Relaxed crystal structures

Hf44AgB90 (Cmmm), relaxed in r2SCAN:
{"group": "Cmmm", "cell": {"a": 15.681, "b": 16.297, "c": 10.458}, "sites": [["Hf", "4g", 0.1985, 0, 0], ["Hf", "4g", 0.4, 0, 0], ["Hf", "4i", 0, 0.333, 0], ["Hf", "4k", 0, 0, 0.3369], ["Hf", "8n", 0, 0.3336, 0.3336], ["Hf", "8o", 0.2001, 0, 0.3337], ["Hf", "8o", 0.3999, 0, 0.333], ["Hf", "8p", 0.0995, 0.1657, 0], ["Hf", "8p", 0.2005, 0.3337, 0], ["Hf", "16r", 0.1001, 0.1667, 0.3339], ["Hf", "16r", 0.1997, 0.3331, 0.3333], ["Ag", "2a", 0, 0, 0], ["B", "4j", 0, 0.1114, 0.5], ["B", "4j", 0, 0.2226, 0.5], ["B", "4j", 0, 0.4443, 0.5], ["B", "8n", 0, 0.1116, 0.1705], ["B", "8n", 0, 0.2219, 0.1675], ["B", "8n", 0, 0.4444, 0.1665], ["B", "8q", 0.1003, 0.0557, 0.5], ["B", "8q", 0.1001, 0.2781, 0.5], ["B", "8q", 0.0999, 0.3891, 0.5], ["B", "8q", 0.2003, 0.1112, 0.5], ["B", "8q", 0.2001, 0.2223, 0.5], ["B", "8q", 0.1996, 0.4445, 0.5], ["B", "16r", 0.1004, 0.0559, 0.1706], ["B", "16r", 0.0999, 0.2775, 0.1666], ["B", "16r", 0.1001, 0.3888, 0.1665], ["B", "16r", 0.1997, 0.111, 0.1676], ["B", "16r", 0.1998, 0.2221, 0.1666], ["B", "16r", 0.2004, 0.4445, 0.1667]]}

Hf44PtB90 (Cmmm), relaxed in r2SCAN:
{"group": "Cmmm", "cell": {"a": 15.673, "b": 16.289, "c": 10.451}, "sites": [["Hf", "4g", 0.1988, 0, 0], ["Hf", "4g", 0.4005, 0, 0], ["Hf", "4i", 0, 0.333, 0], ["Hf", "4k", 0, 0, 0.3374], ["Hf", "8n", 0, 0.3337, 0.3336], ["Hf", "8o", 0.1999, 0, 0.3333], ["Hf", "8o", 0.3999, 0, 0.333], ["Hf", "8p", 0.0994, 0.1658, 0], ["Hf", "8p", 0.2007, 0.3338, 0], ["Hf", "16r", 0.1, 0.1667, 0.3335], ["Hf", "16r", 0.1996, 0.3331, 0.3332], ["Pt", "2a", 0, 0, 0], ["B", "4j", 0, 0.1114, 0.5], ["B", "4j", 0, 0.2226, 0.5], ["B", "4j", 0, 0.4441, 0.5], ["B", "8n", 0, 0.1114, 0.1706], ["B", "8n", 0, 0.2218, 0.167], ["B", "8n", 0, 0.4445, 0.1665], ["B", "8q", 0.1003, 0.0557, 0.5], ["B", "8q", 0.1003, 0.2781, 0.5], ["B", "8q", 0.1, 0.3891, 0.5], ["B", "8q", 0.2003, 0.1112, 0.5], ["B", "8q", 0.2001, 0.2224, 0.5], ["B", "8q", 0.1997, 0.4445, 0.5], ["B", "16r", 0.1001, 0.0557, 0.1706], ["B", "16r", 0.0999, 0.2773, 0.1662], ["B", "16r", 0.1001, 0.3888, 0.1663], ["B", "16r", 0.1995, 0.1109, 0.167], ["B", "16r", 0.1998, 0.2221, 0.1661], ["B", "16r", 0.2005, 0.4445, 0.1664]]}

Hf44PtB90 (Cmmm), relaxed in PBEsol:
{"group": "Cmmm", "cell": {"a": 15.631, "b": 16.244, "c": 10.347}, "sites": [["Hf", "4g", 0.1989, 0, 0], ["Hf", "4g", 0.4004, 0, 0], ["Hf", "4i", 0, 0.3331, 0], ["Hf", "4k", 0, 0, 0.3371], ["Hf", "8n", 0, 0.3337, 0.3335], ["Hf", "8o", 0.1999, 0, 0.3332], ["Hf", "8o", 0.3999, 0, 0.333], ["Hf", "8p", 0.0994, 0.1658, 0], ["Hf", "8p", 0.2007, 0.3338, 0], ["Hf", "16r", 0.0999, 0.1666, 0.3334], ["Hf", "16r", 0.1996, 0.3331, 0.3331], ["Pt", "2a", 0, 0, 0], ["B", "4j", 0, 0.1114, 0.5], ["B", "4j", 0, 0.2226, 0.5], ["B", "4j", 0, 0.4441, 0.5], ["B", "8n", 0, 0.1115, 0.1704], ["B", "8n", 0, 0.2218, 0.1669], ["B", "8n", 0, 0.4445, 0.1665], ["B", "8q", 0.1003, 0.0557, 0.5], ["B", "8q", 0.1003, 0.2781, 0.5], ["B", "8q", 0.1, 0.3891, 0.5], ["B", "8q", 0.2002, 0.1112, 0.5], ["B", "8q", 0.2001, 0.2223, 0.5], ["B", "8q", 0.1998, 0.4445, 0.5], ["B", "16r", 0.1001, 0.0557, 0.1703], ["B", "16r", 0.0999, 0.2774, 0.1662], ["B", "16r", 0.1001, 0.3888, 0.1664], ["B", "16r", 0.1995, 0.1109, 0.1669], ["B", "16r", 0.1998, 0.2221, 0.1662], ["B", "16r", 0.2005, 0.4445, 0.1664]]}

SrHf44B90 (Cmmm), relaxed in r2SCAN:
{"group": "Cmmm", "cell": {"a": 15.708, "b": 16.326, "c": 10.48}, "sites": [["Sr", "2a", 0, 0, 0], ["Hf", "4g", 0.2006, 0, 0], ["Hf", "4g", 0.3999, 0, 0], ["Hf", "4i", 0, 0.3332, 0], ["Hf", "4k", 0, 0, 0.3357], ["Hf", "8n", 0, 0.3338, 0.3337], ["Hf", "8o", 0.2007, 0, 0.3349], ["Hf", "8o", 0.4001, 0, 0.3333], ["Hf", "8p", 0.1003, 0.1672, 0], ["Hf", "8p", 0.2002, 0.3333, 0], ["Hf", "16r", 0.1004, 0.1672, 0.3349], ["Hf", "16r", 0.1997, 0.3333, 0.3337], ["B", "4j", 0, 0.1113, 0.5], ["B", "4j", 0, 0.2227, 0.5], ["B", "4j", 0, 0.4445, 0.5], ["B", "8n", 0, 0.113, 0.1723], ["B", "8n", 0, 0.2227, 0.1683], ["B", "8n", 0, 0.4444, 0.1666], ["B", "8q", 0.1002, 0.0557, 0.5], ["B", "8q", 0.1, 0.2782, 0.5], ["B", "8q", 0.0999, 0.3891, 0.5], ["B", "8q", 0.2004, 0.1112, 0.5], ["B", "8q", 0.2002, 0.2224, 0.5], ["B", "8q", 0.1995, 0.4444, 0.5], ["B", "16r", 0.1, 0.2779, 0.1673], ["B", "16r", 0.1, 0.389, 0.1668], ["B", "16r", 0.1017, 0.0565, 0.1723], ["B", "16r", 0.2004, 0.1113, 0.1683], ["B", "16r", 0.2001, 0.2222, 0.1674], ["B", "16r", 0.1999, 0.4444, 0.1673]]}

YHf44B90 (Cmmm), relaxed in r2SCAN:
{"group": "Cmmm", "cell": {"a": 15.7, "b": 16.316, "c": 10.458}, "sites": [["Y", "2a", 0, 0, 0], ["Hf", "4g", 0.2005, 0, 0], ["Hf", "4g", 0.3999, 0, 0], ["Hf", "4i", 0, 0.3333, 0], ["Hf", "4k", 0, 0, 0.3345], ["Hf", "8n", 0, 0.3336, 0.3335], ["Hf", "8o", 0.2004, 0, 0.3342], ["Hf", "8o", 0.4001, 0, 0.3333], ["Hf", "8p", 0.1003, 0.1671, 0], ["Hf", "8p", 0.2, 0.3333, 0], ["Hf", "16r", 0.1002, 0.167, 0.3342], ["Hf", "16r", 0.1998, 0.3333, 0.3336], ["B", "4j", 0, 0.1112, 0.5], ["B", "4j", 0, 0.2225, 0.5], ["B", "4j", 0, 0.4445, 0.5], ["B", "8n", 0, 0.1122, 0.1696], ["B", "8n", 0, 0.2226, 0.1676], ["B", "8n", 0, 0.4444, 0.1667], ["B", "8q", 0.1001, 0.0557, 0.5], ["B", "8q", 0.1, 0.278, 0.5], ["B", "8q", 0.0999, 0.3891, 0.5], ["B", "8q", 0.2002, 0.1111, 0.5], ["B", "8q", 0.2001, 0.2224, 0.5], ["B", "8q", 0.1998, 0.4444, 0.5], ["B", "16r", 0.1, 0.2778, 0.167], ["B", "16r", 0.1, 0.389, 0.1668], ["B", "16r", 0.101, 0.0562, 0.1696], ["B", "16r", 0.2003, 0.1112, 0.1676], ["B", "16r", 0.2001, 0.2223, 0.1671], ["B", "16r", 0.1999, 0.4444, 0.167]]}

ScHf44B90 (Cmmm), relaxed in r2SCAN:
{"group": "Cmmm", "cell": {"a": 15.684, "b": 16.299, "c": 10.435}, "sites": [["Sc", "2a", 0, 0, 0], ["Hf", "4g", 0.1998, 0, 0], ["Hf", "4g", 0.4, 0, 0], ["Hf", "4i", 0, 0.3332, 0], ["Hf", "4k", 0, 0, 0.3338], ["Hf", "8n", 0, 0.3333, 0.3334], ["Hf", "8o", 0.2, 0, 0.3334], ["Hf", "8o", 0.4, 0, 0.3333], ["Hf", "8p", 0.0999, 0.1665, 0], ["Hf", "8p", 0.2001, 0.3333, 0], ["Hf", "16r", 0.1, 0.1666, 0.3334], ["Hf", "16r", 0.2, 0.3333, 0.3333], ["B", "4j", 0, 0.1111, 0.5], ["B", "4j", 0, 0.2223, 0.5], ["B", "4j", 0, 0.4444, 0.5], ["B", "8n", 0, 0.1108, 0.1663], ["B", "8n", 0, 0.2221, 0.1669], ["B", "8n", 0, 0.4444, 0.1666], ["B", "8q", 0.1, 0.0556, 0.5], ["B", "8q", 0.1, 0.2778, 0.5], ["B", "8q", 0.1, 0.389, 0.5], ["B", "8q", 0.2, 0.1111, 0.5], ["B", "8q", 0.2, 0.2223, 0.5], ["B", "8q", 0.2, 0.4444, 0.5], ["B", "16r", 0.0998, 0.0555, 0.1662], ["B", "16r", 0.1, 0.2777, 0.1667], ["B", "16r", 0.1, 0.3889, 0.1667], ["B", "16r", 0.1999, 0.111, 0.1669], ["B", "16r", 0.2, 0.2222, 0.1667], ["B", "16r", 0.2001, 0.4444, 0.1667]]}

Hf44WB90 (Cmmm), relaxed in r2SCAN:
{"group": "Cmmm", "cell": {"a": 15.666, "b": 16.279, "c": 10.425}, "sites": [["Hf", "4g", 0.1994, 0, 0], ["Hf", "4g", 0.4002, 0, 0], ["Hf", "4i", 0, 0.3333, 0], ["Hf", "4k", 0, 0, 0.3332], ["Hf", "8n", 0, 0.3332, 0.3331], ["Hf", "8o", 0.1996, 0, 0.3327], ["Hf", "8o", 0.3999, 0, 0.3332], ["Hf", "8p", 0.0997, 0.1662, 0], ["Hf", "8p", 0.2002, 0.3335, 0], ["Hf", "16r", 0.0999, 0.1664, 0.3329], ["Hf", "16r", 0.2001, 0.3333, 0.3331], ["W", "2a", 0, 0, 0], ["B", "4j", 0, 0.1109, 0.5], ["B", "4j", 0, 0.2222, 0.5], ["B", "4j", 0, 0.4443, 0.5], ["B", "8n", 0, 0.1102, 0.1657], ["B", "8n", 0, 0.2219, 0.1658], ["B", "8n", 0, 0.4444, 0.1666], ["B", "8q", 0.1, 0.0556, 0.5], ["B", "8q", 0.1001, 0.2776, 0.5], ["B", "8q", 0.1, 0.3889, 0.5], ["B", "8q", 0.1999, 0.111, 0.5], ["B", "8q", 0.1999, 0.2222, 0.5], ["B", "8q", 0.2001, 0.4444, 0.5], ["B", "16r", 0.0992, 0.0552, 0.1658], ["B", "16r", 0.1, 0.2776, 0.1662], ["B", "16r", 0.1, 0.3889, 0.1665], ["B", "16r", 0.1997, 0.1109, 0.1659], ["B", "16r", 0.1999, 0.2223, 0.1661], ["B", "16r", 0.2002, 0.4445, 0.1662]]}

Hf44TiB90 (Cmmm), relaxed in r2SCAN:
{"group": "Cmmm", "cell": {"a": 15.671, "b": 16.284, "c": 10.426}, "sites": [["Hf", "4g", 0.1994, 0, 0], ["Hf", "4g", 0.4, 0, 0], ["Hf", "4i", 0, 0.3333, 0], ["Hf", "4k", 0, 0, 0.3329], ["Hf", "8n", 0, 0.3332, 0.3332], ["Hf", "8o", 0.1997, 0, 0.3329], ["Hf", "8o", 0.3999, 0, 0.3333], ["Hf", "8p", 0.0997, 0.1661, 0], ["Hf", "8p", 0.2001, 0.3334, 0], ["Hf", "16r", 0.0999, 0.1664, 0.3329], ["Hf", "16r", 0.2001, 0.3333, 0.3332], ["Ti", "2a", 0, 0, 0], ["B", "4j", 0, 0.111, 0.5], ["B", "4j", 0, 0.2222, 0.5], ["B", "4j", 0, 0.4443, 0.5], ["B", "8n", 0, 0.1101, 0.1648], ["B", "8n", 0, 0.2219, 0.1663], ["B", "8n", 0, 0.4444, 0.1666], ["B", "8q", 0.0999, 0.0556, 0.5], ["B", "8q", 0.1, 0.2776, 0.5], ["B", "8q", 0.1, 0.3889, 0.5], ["B", "8q", 0.1999, 0.111, 0.5], ["B", "8q", 0.1999, 0.2222, 0.5], ["B", "8q", 0.2001, 0.4444, 0.5], ["B", "16r", 0.0991, 0.0551, 0.1648], ["B", "16r", 0.1, 0.2776, 0.1664], ["B", "16r", 0.1, 0.3889, 0.1666], ["B", "16r", 0.1997, 0.1109, 0.1662], ["B", "16r", 0.1999, 0.2222, 0.1664], ["B", "16r", 0.2002, 0.4444, 0.1664]]}

SrB2 (P6/mmm), relaxed in r2SCAN:
{"group": "P6/mmm", "cell": {"a": 3.309, "c": 4.424}, "sites": [["Sr", "1a", 0, 0, 0], ["B", "2d", "1/3", "2/3", 0.5]]}
